Relaxed structures: I4/mcm SrS2(112) on I-42m Cu2HgSiTe4(110)

2 cells of SrS2(112) on 2 of Cu2HgSiTe4(110), with [1-10] along [1-10]; the film is strained by +2.3% and +0.3% in the plane and −1.0% along its normal. The learned potential PET-MAD placed the film on the substrate, for up to three pairs of terminations. DFT then relaxed up to 6 Å on each side of the interface, with the rest of the substrate held and the rest of the film rigid, and the same atoms of each slab alone.

The interface (24 Cu, 12 Hg, 56 S, 12 Si, 28 Sr and 48 Te atoms), relaxed in r2SCAN+rVV10:
180
Lattice="5.1226 6.9785 0 -9.5069 6.9785 0 0 0 60.48" pbc="T T F"
Te -0.835 0.96 7.321
Te -3.027 7.938 7.321
Cu -5.234 7.477 8.172
Cu 2.081 7.477 8.172
Te -1.819 4.478 9.287
Te -4.011 11.456 9.287
Si -2.221 6.997 9.442
Si 5.094 6.997 9.442
Te -7.076 7.718 9.739
Te 0.239 7.718 9.739
Hg -4.222 3.498 10.103
Hg -6.414 10.477 10.103
Te -1.231 0.94 11.524
Te -3.423 7.918 11.524
Cu -1.23 3.532 11.616
Cu -3.423 10.51 11.616
Cu -5.764 6.949 11.801
Cu 1.551 6.949 11.801
Te 1.226 4.424 11.958
Te -0.966 11.402 11.958
Hg 0 0 13.91
Si -4.753 3.489 13.91
Si 2.561 3.489 13.91
Te -2.292 4.142 13.91
Hg -2.192 6.979 13.91
Te -6.831 7.924 13.91
Te 0.484 7.924 13.91
Te -4.484 11.121 13.91
Te -6.041 4.435 15.893
Te 1.273 4.435 15.893
Cu -1.096 3.489 16.074
Cu -5.85 6.979 16.074
Cu 1.465 6.979 16.074
Cu -3.288 10.468 16.074
Te -1.288 0.945 16.255
Te -3.48 7.924 16.255
Si 0 0 18.238
Hg -4.753 3.489 18.238
Hg 2.561 3.489 18.238
Te -2.078 4.435 18.238
Si -2.192 6.979 18.238
Te -7.046 7.632 18.238
Te 0.269 7.632 18.238
Te -4.27 11.413 18.238
Te -1.288 0.945 20.221
Te -3.48 7.924 20.221
Cu -1.096 3.489 20.402
Cu -5.85 6.979 20.402
Cu 1.465 6.979 20.402
Cu -3.288 10.468 20.402
Te -6.041 4.435 20.584
Te 1.273 4.435 20.584
Hg 0 0 22.567
Si -4.753 3.489 22.567
Si 2.561 3.489 22.567
Te -2.292 4.142 22.567
Hg -2.192 6.979 22.567
Te -6.831 7.924 22.567
Te 0.484 7.924 22.567
Te -4.484 11.121 22.567
Te -6.041 4.435 24.55
Te 1.273 4.435 24.55
Cu -1.096 3.489 24.731
Cu -5.85 6.979 24.731
Cu 1.465 6.979 24.731
Cu -3.288 10.468 24.731
Te -1.288 0.945 24.912
Te -3.48 7.924 24.912
Si 0 0 26.895
Hg -4.753 3.489 26.895
Hg 2.561 3.489 26.895
Te -2.078 4.435 26.895
Si -2.192 6.979 26.895
Te -7.046 7.632 26.895
Te 0.269 7.632 26.895
Te -4.27 11.413 26.895
Te -3.51 7.941 28.869
Te 3.796 7.946 28.855
Cu -1.085 3.518 29.092
Cu 1.389 7.013 29.143
Cu -3.249 10.493 29.08
Te -6.002 4.449 29.191
Te 1.29 4.441 29.165
Cu -5.934 7.026 29.16
Hg -1.726 6.817 30.708
Hg -9.02 6.872 30.675
Si 2.553 3.505 31.158
Si 0.341 10.456 31.206
Te -2.279 4.119 31.303
Te -4.468 11.16 31.268
Te 0.677 7.941 31.424
Te -6.635 7.968 31.454
Te 1.327 4.557 33.03
Te -0.934 11.395 33.093
Cu -1.336 4.319 33.658
Cu -3.849 11.12 33.738
S -5.421 9.836 34.842
S -1.002 6.252 34.879
S 1.78 8.437 35.435
Sr 1.056 2.365 35.525
S -2.12 3.194 35.485
Sr -3.947 5.76 35.46
Sr 3.339 5.811 35.507
Sr -1.177 9.16 35.523
S -6.923 6.817 35.578
S -3.223 12.221 35.584
S -4.183 8.772 36.211
S 0.336 5.441 36.314
S -0.74 0.878 37.609
S -5.535 4.341 37.599
S 1.837 3.041 38.337
Sr -1.213 3.872 38.337
S 3.071 4.76 38.324
S -2.93 6.488 38.328
Sr -5.934 7.372 38.345
Sr 1.381 7.404 38.342
Sr -3.405 10.847 38.307
S -1.663 8.184 38.364
S -4.238 3.403 38.984
S -8.964 6.907 39.004
S -0.297 5.909 40.493
S -5.051 9.398 40.493
S -1.588 2.788 41.163
Sr -3.308 5.416 41.158
S -6.341 6.278 41.163
S 2.306 8.056 41.159
Sr -8.061 8.905 41.158
Sr -0.729 8.918 41.162
S -2.447 11.545 41.159
Sr -5.483 12.407 41.162
S 1.018 4.934 41.831
S -3.735 8.424 41.831
S -0.192 0.462 43.323
S -4.946 3.951 43.323
Sr -0.624 3.471 43.992
S -2.342 6.099 43.989
Sr 1.92 6.948 43.988
Sr -5.378 6.96 43.992
S -1.113 7.809 43.993
S -7.095 9.588 43.989
Sr -2.834 10.437 43.988
S -5.867 11.299 43.993
S -3.63 2.977 44.661
S -8.384 6.466 44.661
S 0.282 5.483 46.154
S -4.471 8.973 46.154
S -1.008 2.363 46.824
Sr -2.728 4.99 46.819
S -5.761 5.852 46.824
S 2.886 7.631 46.819
Sr -7.482 8.479 46.819
Sr -0.15 8.492 46.822
S -1.867 11.12 46.819
Sr -4.903 11.982 46.822
S 1.598 4.509 47.492
S -3.156 7.998 47.492
S -4.381 3.529 48.964
S -9.135 7.018 48.964
S -1.755 5.662 49.638
S -0.508 7.361 49.641
S -6.508 9.152 49.638
S -5.262 10.851 49.641
Sr -0.049 3.034 49.667
Sr -4.802 6.523 49.667
Sr 2.512 6.52 49.667
Sr -2.241 10.009 49.667
S -3.087 2.581 50.344
S -7.84 6.07 50.344
S 0.935 4.993 51.866
S -3.819 8.482 51.866
Sr -2.192 4.645 52.391
Sr -6.946 8.134 52.391
Sr 0.334 8.076 52.395
Sr -4.419 11.565 52.395
S -0.446 1.952 52.492
S -5.199 5.441 52.492
S 3.426 7.216 52.495
S -1.327 10.706 52.495
S 2.277 4.01 53.164
S -2.477 7.499 53.164

The strained slab of I4/mcm SrS2(112) alone (56 S and 28 Sr atoms), relaxed in r2SCAN+rVV10:
84
Lattice="5.1226 6.9785 0 -9.5069 6.9785 0 0 0 32" pbc="T T F"
S -0.968 6.396 6.855
S -5.721 9.886 6.854
S -2.11 3.185 7.512
S -6.864 6.673 7.512
S 1.75 8.45 7.509
S -3.004 11.938 7.509
Sr 0.984 2.31 7.602
Sr -3.771 5.8 7.602
Sr 3.511 5.76 7.603
Sr -1.242 9.248 7.603
S 0.399 5.391 8.129
S -4.354 8.881 8.129
S -0.72 0.846 9.643
S -5.473 4.335 9.643
Sr -1.196 3.885 10.316
Sr -5.949 7.374 10.316
Sr 1.362 7.368 10.314
Sr -3.391 10.857 10.314
S 1.82 3.04 10.359
S 3.072 4.742 10.362
S -2.933 6.529 10.359
S -1.682 8.231 10.362
S -4.182 3.387 11.025
S -8.936 6.876 11.025
S -0.282 5.899 12.503
S -5.036 9.388 12.503
S -1.572 2.778 13.173
Sr -3.293 5.406 13.168
S -6.326 6.268 13.173
S 2.321 8.046 13.169
Sr -8.046 8.895 13.168
Sr -0.714 8.908 13.172
S -2.432 11.535 13.169
Sr -5.468 12.397 13.172
S 1.033 4.925 13.841
S -3.72 8.414 13.841
S -0.177 0.452 15.333
S -4.93 3.941 15.333
Sr -0.609 3.461 16.002
S -2.327 6.089 15.999
Sr 1.935 6.938 15.998
Sr -5.362 6.95 16.002
S -1.098 7.799 16.003
S -7.08 9.578 15.999
Sr -2.818 10.427 15.998
S -5.851 11.289 16.003
S -3.615 2.967 16.671
S -8.368 6.456 16.671
S 0.297 5.473 18.164
S -4.456 8.963 18.164
S -0.993 2.353 18.834
Sr -2.713 4.98 18.829
S -5.746 5.842 18.834
S 2.901 7.621 18.829
Sr -7.467 8.47 18.829
Sr -0.134 8.482 18.832
S -1.852 11.11 18.829
Sr -4.888 11.972 18.832
S 1.613 4.499 19.502
S -3.141 7.988 19.502
S -4.366 3.519 20.974
S -9.119 7.008 20.974
S -1.739 5.652 21.648
S -6.493 9.142 21.648
Sr -0.034 3.024 21.677
Sr -4.787 6.513 21.677
Sr 2.527 6.51 21.677
S -0.493 7.351 21.651
Sr -2.226 9.999 21.677
S -5.246 10.841 21.651
S -3.072 2.571 22.354
S -7.825 6.061 22.354
S 0.95 4.983 23.876
S -3.804 8.473 23.876
Sr -2.177 4.635 24.401
Sr -6.931 8.124 24.401
Sr 0.349 8.066 24.405
Sr -4.404 11.555 24.405
S -0.43 1.942 24.502
S -5.184 5.431 24.502
S 3.442 7.206 24.505
S -1.312 10.696 24.505
S 2.292 4 25.174
S -2.461 7.489 25.174
